Relaxed structures from a DFT study of Ge on C's site at the antiphase boundary on (110) in SiC (F-43m)

They can include metastable forms and reference structures, such as a clean host or a free molecule. Learned potentials proposed many of the starting structures, and made any amorphous part.

A guest at one site (C175GeSi176), relaxed in r2SCAN:
352
Lattice="6.1609 -8.7129 0 6.1609 8.7129 0 0 0 34.0665" pbc="T T T"
C 6.161 -5.24 0.589
Si 4.605 -1.953 0.622
Si 7.718 -1.953 0.622
C 3.079 -0.886 0.631
C 9.243 -0.886 0.631
Si 4.616 -6.333 0.651
Si 7.706 -6.333 0.651
Si 1.54 -1.975 0.654
Si 10.783 -1.975 0.654
C 6.161 -0.882 0.652
Si 4.622 2.379 0.662
Si 7.7 2.379 0.662
C 3.081 3.471 0.667
C 6.161 3.472 0.67
C 9.241 3.471 0.667
C 6.161 7.826 0.661
Si 6.161 -4.003 2
Si 6.161 -8.518 2.212
Si 3.075 -4.15 2.21
Si 9.248 -4.15 2.21
C 4.584 -3.008 2.154
C 7.738 -3.008 2.154
Si 3.103 0.169 2.186
Si 6.161 0.195 2.208
Si 9.219 0.169 2.186
C 1.58 1.236 2.156
C 10.743 1.236 2.156
C 4.627 1.285 2.196
C 7.695 1.285 2.196
Si 6.161 4.564 2.216
C 4.623 5.655 2.197
C 7.699 5.655 2.197
Si 1.542 -1.974 3.737
Si 4.622 -1.973 3.736
Si 7.7 -1.973 3.736
Si 10.78 -1.974 3.737
Si 1.762 2.218 3.733
Si 10.56 2.218 3.733
Si 4.656 2.376 3.738
Si 7.666 2.376 3.738
Ge 6.161 -5.24 3.799
C 3.085 -0.891 3.771
C 6.161 -0.891 3.771
C 9.237 -0.891 3.771
C 3.154 3.468 3.773
C 6.161 3.472 3.774
C 9.169 3.468 3.773
C 6.161 7.828 3.773
Si 6.161 -8.517 5.336
Si 3.074 -4.145 5.336
Si 9.248 -4.145 5.336
C 4.584 -3.01 5.296
C 7.738 -3.01 5.296
Si 6.161 0.2 5.335
C 1.582 1.232 5.303
C 10.74 1.232 5.303
C 4.626 1.282 5.259
C 7.695 1.282 5.259
Si 6.161 4.568 5.331
C 4.623 5.654 5.258
C 7.699 5.654 5.258
Si 3.105 0.17 5.362
Si 9.217 0.17 5.362
Si 6.161 -3.99 5.584
Si 4.619 -6.334 6.792
Si 7.703 -6.334 6.792
Si 1.539 -1.987 6.793
Si 4.609 -1.966 6.825
Si 7.713 -1.966 6.825
Si 10.783 -1.987 6.793
Si 4.622 2.369 6.784
Si 7.699 2.369 6.784
C 6.161 -0.885 6.927
C 3.083 3.467 6.916
C 6.161 3.466 6.914
C 9.239 3.467 6.916
C 6.161 7.82 6.923
C 6.161 -5.218 7.016
C 3.083 -0.898 6.959
C 9.238 -0.898 6.958
C 3.075 -0.19 8.424
C 6.161 -0.196 8.414
C 9.247 -0.19 8.424
C 3.078 4.154 8.406
C 6.161 4.15 8.405
C 9.244 4.154 8.406
C 6.161 8.513 8.408
C 6.161 -4.569 8.491
Si 1.535 0.901 8.544
Si 4.619 0.898 8.542
Si 7.702 0.898 8.542
Si 10.787 0.901 8.544
Si 4.621 5.245 8.537
Si 7.701 5.245 8.537
Si 4.627 -3.469 8.564
Si 7.694 -3.469 8.564
Si 6.16 -5.663 10.031
Si 3.077 -1.295 9.998
Si 6.16 -1.297 9.994
Si 9.244 -1.295 9.998
Si 3.078 3.055 9.991
Si 6.16 3.056 9.988
Si 9.243 3.055 9.991
Si 6.16 7.413 9.987
C 4.617 -2.375 10.074
C 7.704 -2.375 10.074
C 1.54 1.972 10.075
C 4.62 1.977 10.065
C 7.701 1.977 10.065
C 10.781 1.972 10.075
C 4.62 6.331 10.06
C 7.701 6.331 10.061
C 3.08 -0.203 11.548
C 6.16 -0.201 11.543
C 9.241 -0.203 11.548
C 3.079 4.154 11.541
C 6.16 4.154 11.538
C 9.241 4.154 11.541
C 6.16 8.508 11.542
C 6.16 -4.556 11.564
Si 4.62 -3.471 11.585
Si 7.701 -3.471 11.585
Si 1.54 0.881 11.583
Si 4.62 0.885 11.578
Si 7.701 0.885 11.578
Si 10.78 0.881 11.583
Si 4.62 5.24 11.575
Si 7.701 5.24 11.575
Si 6.16 -5.651 13.105
C 4.62 -2.382 13.114
C 7.701 -2.382 13.114
Si 3.08 -1.296 13.096
Si 6.16 -1.295 13.094
Si 9.241 -1.296 13.096
C 1.539 1.973 13.112
C 4.62 1.974 13.108
C 7.701 1.974 13.108
C 10.782 1.973 13.112
Si 3.079 3.061 13.092
Si 6.16 3.061 13.09
Si 9.241 3.061 13.092
C 4.62 6.329 13.108
C 7.701 6.329 13.108
Si 6.16 7.416 13.092
C 6.16 -4.56 14.643
Si 4.62 -3.471 14.644
Si 7.7 -3.471 14.644
C 3.08 -0.204 14.636
C 6.16 -0.203 14.635
C 9.241 -0.204 14.636
Si 1.54 0.884 14.643
Si 4.62 0.885 14.641
Si 7.701 0.885 14.641
Si 10.781 0.884 14.643
C 3.08 4.152 14.634
C 6.16 4.152 14.633
C 9.241 4.152 14.634
Si 4.62 5.241 14.64
Si 7.701 5.241 14.64
C 6.16 8.508 14.634
Si 6.16 -5.651 16.18
C 4.62 -2.382 16.178
C 7.701 -2.382 16.178
Si 3.08 -1.295 16.177
Si 6.16 -1.294 16.177
Si 9.241 -1.295 16.177
C 1.54 1.973 16.177
C 4.62 1.974 16.176
C 7.701 1.974 16.176
C 10.781 1.973 16.177
Si 3.08 3.062 16.176
Si 6.16 3.062 16.175
Si 9.241 3.062 16.176
C 4.62 6.33 16.175
C 7.701 6.33 16.175
Si 6.16 7.417 16.176
C 6.16 -4.56 17.72
Si 4.62 -3.472 17.712
Si 7.7 -3.472 17.712
C 3.08 -0.204 17.718
C 6.16 -0.204 17.718
C 9.241 -0.204 17.718
Si 1.54 0.884 17.711
Si 4.62 0.885 17.71
Si 7.701 0.885 17.71
Si 10.781 0.884 17.711
C 3.08 4.152 17.717
C 6.16 4.152 17.717
C 9.241 4.152 17.717
Si 4.62 5.241 17.71
Si 7.701 5.241 17.71
C 6.16 8.508 17.717
C 4.62 -2.383 19.243
C 7.701 -2.383 19.243
C 1.54 1.973 19.242
C 4.62 1.973 19.242
C 7.701 1.973 19.242
C 10.781 1.973 19.242
C 4.62 6.329 19.242
C 7.701 6.329 19.242
Si 6.16 -5.653 19.26
Si 3.08 -1.296 19.259
Si 6.16 -1.296 19.259
Si 9.241 -1.296 19.259
Si 3.08 3.06 19.259
Si 6.16 3.06 19.258
Si 9.241 3.06 19.259
Si 6.16 7.416 19.259
C 6.16 -4.559 20.809
Si 4.62 -3.473 20.773
Si 7.701 -3.473 20.773
C 3.08 -0.203 20.808
C 6.16 -0.202 20.808
C 9.241 -0.203 20.808
Si 1.54 0.883 20.773
Si 4.62 0.884 20.772
Si 7.701 0.884 20.772
Si 10.781 0.883 20.773
C 3.08 4.154 20.808
C 6.16 4.154 20.808
C 9.241 4.154 20.808
Si 4.62 5.24 20.772
Si 7.701 5.24 20.772
C 6.16 8.51 20.808
C 4.62 -2.38 22.283
C 7.701 -2.38 22.283
C 1.54 1.976 22.283
C 4.62 1.976 22.283
C 7.701 1.976 22.283
C 10.781 1.976 22.283
C 4.62 6.332 22.283
C 7.701 6.332 22.283
Si 6.161 -5.656 22.357
Si 3.08 -1.3 22.357
Si 6.161 -1.299 22.357
Si 9.241 -1.3 22.357
Si 3.08 3.057 22.358
Si 6.161 3.057 22.358
Si 9.241 3.057 22.358
Si 6.161 7.413 22.358
Si 4.621 -3.463 23.804
Si 7.701 -3.463 23.804
Si 1.54 0.893 23.805
Si 4.62 0.893 23.805
Si 7.701 0.893 23.805
Si 10.781 0.893 23.805
Si 4.62 5.249 23.805
Si 7.701 5.249 23.805
C 6.161 -4.557 23.932
C 3.08 -0.2 23.934
C 6.161 -0.2 23.934
C 9.241 -0.2 23.934
C 3.08 4.156 23.935
C 6.161 4.156 23.936
C 9.241 4.156 23.935
C 6.161 8.512 23.935
C 6.161 -5.244 25.415
C 3.08 -0.888 25.418
C 6.161 -0.887 25.418
C 9.241 -0.888 25.418
C 3.08 3.468 25.419
C 6.161 3.468 25.42
C 9.241 3.468 25.419
C 6.161 7.824 25.419
Si 4.621 -6.338 25.547
Si 7.701 -6.338 25.547
Si 1.54 -1.982 25.549
Si 4.621 -1.981 25.547
Si 7.701 -1.981 25.547
Si 10.781 -1.982 25.549
Si 4.621 2.375 25.549
Si 7.701 2.375 25.549
Si 6.161 -8.502 26.996
Si 3.081 -4.145 26.996
Si 6.161 -4.145 26.989
Si 9.241 -4.145 26.996
Si 3.08 0.212 26.995
Si 6.161 0.212 26.996
Si 9.242 0.212 26.995
Si 6.161 4.568 26.998
C 4.621 -3.064 27.068
C 7.701 -3.064 27.068
C 1.54 1.292 27.069
C 4.621 1.293 27.071
C 7.701 1.293 27.071
C 10.782 1.292 27.069
C 4.621 5.649 27.072
C 7.701 5.649 27.072
C 6.161 -5.242 28.534
C 3.08 -0.885 28.543
C 6.161 -0.884 28.545
C 9.242 -0.885 28.543
C 3.08 3.471 28.546
C 6.161 3.471 28.548
C 9.242 3.471 28.546
C 6.161 7.826 28.546
Si 4.621 -6.329 28.578
Si 7.701 -6.329 28.578
Si 1.54 -1.972 28.583
Si 4.62 -1.971 28.578
Si 7.702 -1.971 28.578
Si 10.782 -1.972 28.583
Si 4.621 2.385 28.583
Si 7.701 2.385 28.583
Si 6.161 -8.507 30.097
Si 3.081 -4.148 30.096
Si 6.161 -4.147 30.077
Si 9.241 -4.148 30.096
C 4.621 -3.06 30.106
C 7.701 -3.06 30.106
Si 3.08 0.207 30.093
Si 6.161 0.209 30.095
Si 9.242 0.207 30.093
C 1.541 1.293 30.109
C 4.621 1.296 30.114
C 7.702 1.296 30.114
C 10.782 1.293 30.109
Si 6.161 4.564 30.099
C 4.621 5.651 30.115
C 7.701 5.651 30.115
Si 4.622 -6.329 31.638
Si 7.7 -6.329 31.638
C 6.161 -5.242 31.604
Si 1.54 -1.974 31.648
Si 4.62 -1.971 31.638
Si 7.702 -1.971 31.638
Si 10.782 -1.974 31.648
C 3.08 -0.883 31.634
C 6.161 -0.882 31.637
C 9.243 -0.883 31.634
Si 4.621 2.384 31.647
Si 7.702 2.384 31.647
C 3.08 3.472 31.639
C 6.161 3.472 31.642
C 9.242 3.472 31.639
C 6.161 7.828 31.641
Si 6.161 -4.156 33.131
Si 6.161 -8.506 33.184
Si 3.081 -4.152 33.183
Si 9.241 -4.152 33.183
C 4.623 -3.065 33.168
C 7.7 -3.065 33.168
Si 3.076 0.213 33.172
Si 6.161 0.211 33.18
Si 9.247 0.213 33.172
C 1.538 1.299 33.176
C 4.62 1.298 33.184
C 7.703 1.298 33.184
C 10.785 1.299 33.176
Si 6.161 4.56 33.188
C 4.621 5.647 33.186
C 7.701 5.647 33.186

A guest at one site (C175GeSi176), relaxed in r2SCAN:
352
Lattice="6.1609 -8.7129 0 6.1609 8.7129 0 0 0 34.0665" pbc="T T T"
Si 7.701 -6.176 0.433
C 6.123 -5.187 0.626
Si 4.643 -2.011 0.639
Si 10.76 -2.011 0.639
C 3.12 -0.942 0.632
C 3.119 3.526 0.626
C 6.121 7.771 0.632
Si 4.614 -6.331 0.66
Si 1.54 -1.985 0.663
Si 7.701 -1.986 0.66
C 6.167 -0.895 0.671
C 9.235 -0.895 0.671
Si 4.627 2.382 0.66
Si 7.701 2.384 0.667
C 6.164 3.476 0.671
C 9.239 3.476 0.671
Si 3.082 -4.151 2.222
Si 6.163 -4.152 2.223
Si 9.24 -4.152 2.223
C 4.625 -3.068 2.207
C 7.701 -3.069 2.206
Si 3.303 0.042 2.225
Si 12.1 0.042 2.225
Si 6.197 0.2 2.222
Si 9.206 0.2 2.222
Ge 1.54 1.293 2.2
C 4.695 1.293 2.206
C 7.701 1.296 2.205
C 10.708 1.293 2.206
Si 6.16 4.562 2.222
C 4.616 5.644 2.207
C 7.701 5.652 2.206
Si 1.54 -1.983 3.748
Si 7.701 2.385 3.743
Si 4.615 -6.33 3.75
C 6.124 -5.189 3.83
Si 4.643 -2.01 3.773
Si 7.701 -1.985 3.751
Si 10.759 -2.01 3.773
C 3.12 -0.944 3.824
C 6.167 -0.896 3.783
C 9.235 -0.896 3.783
Si 4.627 2.383 3.75
C 3.118 3.524 3.83
C 6.163 3.474 3.782
C 9.239 3.474 3.782
C 6.122 7.769 3.824
Si 7.701 -6.176 3.967
Si 6.156 -8.505 5.349
Si 3.079 -4.148 5.343
C 4.619 -3.067 5.298
C 7.701 -3.063 5.278
Si 3.085 0.208 5.349
Si 6.163 0.207 5.335
Si 9.24 0.207 5.336
C 1.54 1.295 5.349
C 4.621 1.292 5.263
C 7.701 1.292 5.258
C 10.781 1.292 5.263
Si 6.162 4.565 5.343
C 4.623 5.646 5.298
C 7.701 5.647 5.269
Si 6.144 -4.125 5.377
Si 9.258 -4.125 5.377
Si 4.621 -6.341 6.793
Si 1.54 -1.981 6.793
Si 4.616 -1.975 6.805
Si 7.701 -1.977 6.797
Si 10.786 -1.975 6.805
Si 4.621 2.372 6.793
Si 7.701 2.37 6.788
Si 7.701 -6.339 6.858
C 6.161 -5.245 6.942
C 3.079 -0.886 6.932
C 6.16 -0.885 6.923
C 9.242 -0.885 6.923
C 3.08 3.467 6.942
C 6.162 3.463 6.921
C 9.24 3.463 6.921
C 6.163 7.827 6.932
C 6.16 -4.554 8.422
C 3.08 -0.199 8.417
C 6.161 -0.199 8.41
C 9.242 -0.199 8.41
C 3.081 4.159 8.422
C 6.161 4.155 8.407
C 9.242 4.155 8.407
C 6.162 8.514 8.417
Si 4.62 -3.462 8.545
Si 7.701 -3.46 8.546
Si 4.62 0.893 8.541
Si 7.701 0.893 8.538
Si 10.782 0.893 8.541
Si 7.701 5.249 8.537
Si 4.622 5.251 8.545
Si 1.54 0.891 8.572
Si 6.161 -5.655 9.999
Si 3.08 -1.3 9.993
Si 6.16 -1.299 9.99
Si 9.242 -1.299 9.99
Si 3.08 3.058 9.999
Si 6.161 3.057 9.987
Si 9.242 3.057 9.987
Si 6.161 7.413 9.993
C 4.62 -2.38 10.068
C 7.701 -2.378 10.067
C 1.54 1.978 10.086
C 4.62 1.976 10.064
C 7.701 1.976 10.061
C 10.782 1.976 10.064
C 4.622 6.333 10.068
C 7.701 6.331 10.062
C 6.161 -4.557 11.545
C 3.08 -0.203 11.543
C 6.161 -0.202 11.539
C 9.242 -0.202 11.539
C 3.081 4.156 11.545
C 6.161 4.154 11.538
C 9.242 4.154 11.538
C 6.161 8.51 11.543
Si 4.62 -3.472 11.578
Si 7.701 -3.471 11.578
Si 1.54 0.884 11.588
Si 4.62 0.884 11.576
Si 7.701 0.885 11.574
Si 10.782 0.884 11.576
Si 4.621 5.241 11.578
Si 7.701 5.24 11.575
Si 6.161 -5.652 13.094
C 4.621 -2.382 13.108
C 7.701 -2.382 13.108
Si 3.081 -1.296 13.092
Si 6.161 -1.295 13.09
Si 9.242 -1.295 13.09
C 1.54 1.974 13.115
C 4.62 1.974 13.107
C 7.701 1.974 13.105
C 10.782 1.974 13.107
Si 3.08 3.061 13.094
Si 6.161 3.061 13.089
Si 9.242 3.061 13.089
C 4.621 6.33 13.108
C 7.701 6.33 13.106
Si 6.161 7.417 13.092
C 6.161 -4.559 14.634
Si 4.621 -3.471 14.639
Si 7.701 -3.471 14.639
C 3.08 -0.204 14.633
C 6.161 -0.203 14.631
C 9.242 -0.203 14.631
Si 1.54 0.885 14.643
Si 4.621 0.885 14.639
Si 7.701 0.886 14.638
Si 10.782 0.885 14.639
C 3.081 4.154 14.634
C 6.161 4.153 14.631
C 9.242 4.153 14.631
Si 4.621 5.242 14.639
Si 7.701 5.241 14.638
C 6.161 8.509 14.633
Si 6.161 -5.65 16.174
C 4.621 -2.382 16.174
C 7.701 -2.382 16.173
Si 3.081 -1.294 16.174
Si 6.161 -1.294 16.173
Si 9.242 -1.294 16.173
C 1.54 1.974 16.176
C 4.621 1.974 16.173
C 7.701 1.974 16.172
C 10.782 1.974 16.173
Si 3.08 3.062 16.174
Si 6.161 3.062 16.173
Si 9.242 3.062 16.173
C 4.621 6.331 16.174
C 7.701 6.33 16.173
Si 6.161 7.418 16.174
C 6.161 -4.56 17.715
Si 4.621 -3.471 17.708
Si 7.701 -3.471 17.708
C 3.08 -0.204 17.715
C 6.161 -0.203 17.714
C 9.241 -0.203 17.714
Si 1.54 0.885 17.709
Si 4.621 0.885 17.708
Si 7.701 0.886 17.707
Si 10.782 0.885 17.708
C 3.081 4.153 17.715
C 6.161 4.153 17.714
C 9.242 4.153 17.714
Si 4.621 5.242 17.708
Si 7.701 5.242 17.707
C 6.161 8.509 17.715
C 4.621 -2.382 19.239
C 7.701 -2.382 19.239
C 1.54 1.974 19.239
C 4.621 1.974 19.239
C 7.701 1.974 19.239
C 10.782 1.974 19.239
C 4.621 6.331 19.239
C 7.701 6.33 19.239
Si 6.161 -5.652 19.256
Si 3.081 -1.295 19.256
Si 6.161 -1.295 19.256
Si 9.241 -1.295 19.256
Si 3.08 3.061 19.256
Si 6.161 3.061 19.256
Si 9.242 3.061 19.256
Si 6.161 7.417 19.256
C 6.161 -4.558 20.805
Si 4.621 -3.472 20.769
Si 7.701 -3.472 20.769
C 3.08 -0.202 20.805
C 6.161 -0.202 20.806
C 9.241 -0.202 20.806
Si 1.54 0.884 20.768
Si 4.621 0.884 20.77
Si 7.701 0.885 20.77
Si 10.782 0.884 20.77
C 3.081 4.155 20.805
C 6.161 4.154 20.806
C 9.241 4.154 20.806
Si 4.621 5.241 20.769
Si 7.701 5.241 20.77
C 6.161 8.511 20.805
C 4.621 -2.38 22.28
C 7.701 -2.379 22.28
C 1.54 1.977 22.278
C 4.621 1.977 22.28
C 7.701 1.977 22.281
C 10.782 1.977 22.28
C 4.621 6.333 22.28
C 7.701 6.332 22.281
Si 6.161 -5.655 22.353
Si 3.08 -1.299 22.354
Si 6.161 -1.299 22.355
Si 9.242 -1.299 22.355
Si 3.08 3.058 22.353
Si 6.161 3.057 22.355
Si 9.242 3.057 22.355
Si 6.161 7.414 22.354
Si 4.621 -3.462 23.801
Si 7.701 -3.462 23.801
Si 1.54 0.894 23.798
Si 4.621 0.894 23.802
Si 7.701 0.894 23.803
Si 10.782 0.894 23.802
Si 7.701 5.25 23.803
Si 4.621 5.25 23.801
C 6.161 -4.555 23.93
C 3.08 -0.199 23.931
C 6.161 -0.199 23.933
C 9.241 -0.199 23.933
C 3.08 4.158 23.93
C 6.161 4.157 23.933
C 9.242 4.157 23.933
C 6.161 8.513 23.931
C 6.161 -5.243 25.413
C 3.081 -0.888 25.414
C 6.161 -0.887 25.417
C 9.241 -0.887 25.417
C 3.08 3.47 25.413
C 6.161 3.468 25.417
C 9.241 3.468 25.417
C 6.161 7.824 25.414
Si 4.621 -6.337 25.546
Si 7.701 -6.336 25.537
Si 1.54 -1.982 25.546
Si 4.621 -1.981 25.545
Si 7.701 -1.98 25.546
Si 10.781 -1.981 25.545
Si 4.62 2.376 25.546
Si 7.701 2.375 25.548
Si 6.161 -8.501 26.99
Si 3.081 -4.145 26.995
Si 6.16 -4.143 26.99
Si 9.242 -4.143 26.99
Si 3.08 0.211 26.99
Si 6.161 0.212 26.995
Si 9.242 0.213 26.995
Si 6.161 4.568 26.995
C 4.62 -3.063 27.066
C 7.701 -3.062 27.067
C 1.54 1.293 27.054
C 4.62 1.293 27.069
C 7.701 1.293 27.071
C 10.782 1.293 27.069
C 4.621 5.65 27.066
C 7.701 5.648 27.069
C 6.161 -5.24 28.537
C 3.081 -0.887 28.539
C 6.161 -0.884 28.545
C 9.242 -0.884 28.545
C 3.081 3.473 28.537
C 6.161 3.471 28.546
C 9.241 3.471 28.546
C 6.161 7.826 28.539
Si 4.621 -6.327 28.58
Si 7.701 -6.326 28.558
Si 1.54 -1.973 28.58
Si 4.62 -1.972 28.577
Si 7.701 -1.97 28.579
Si 10.782 -1.972 28.577
Si 4.62 2.385 28.58
Si 7.701 2.385 28.583
Si 6.162 -8.505 30.086
Si 3.08 -4.15 30.098
Si 6.16 -4.146 30.087
Si 9.243 -4.146 30.086
C 4.62 -3.06 30.107
C 7.701 -3.059 30.11
Si 3.079 0.208 30.086
Si 6.161 0.209 30.097
Si 9.242 0.209 30.097
C 1.54 1.293 30.072
C 4.62 1.295 30.112
C 7.701 1.295 30.116
C 10.782 1.295 30.112
Si 6.161 4.563 30.098
C 4.622 5.653 30.107
C 7.701 5.651 30.114
Si 4.621 -6.332 31.647
Si 7.701 -6.335 31.588
C 6.162 -5.243 31.623
Si 1.54 -1.972 31.647
Si 4.615 -1.966 31.636
Si 7.701 -1.969 31.644
Si 10.787 -1.966 31.636
C 3.078 -0.88 31.631
C 6.16 -0.881 31.641
C 9.243 -0.881 31.641
Si 4.62 2.381 31.647
C 3.079 3.47 31.623
C 6.161 3.469 31.642
C 9.241 3.469 31.642
C 6.164 7.833 31.631
Si 7.701 2.38 31.652
C 1.54 1.294 33.101
Si 6.156 -8.51 33.18
Si 3.079 -4.152 33.184
Si 6.144 -4.129 33.151
Si 9.259 -4.129 33.151
C 4.618 -3.063 33.156
C 7.701 -3.06 33.176
Si 3.085 0.203 33.18
Si 6.162 0.202 33.192
Si 9.24 0.202 33.192
C 4.622 1.294 33.19
C 7.701 1.294 33.194
C 10.781 1.294 33.19
Si 6.162 4.561 33.184
C 7.701 5.649 33.185
C 4.623 5.65 33.156
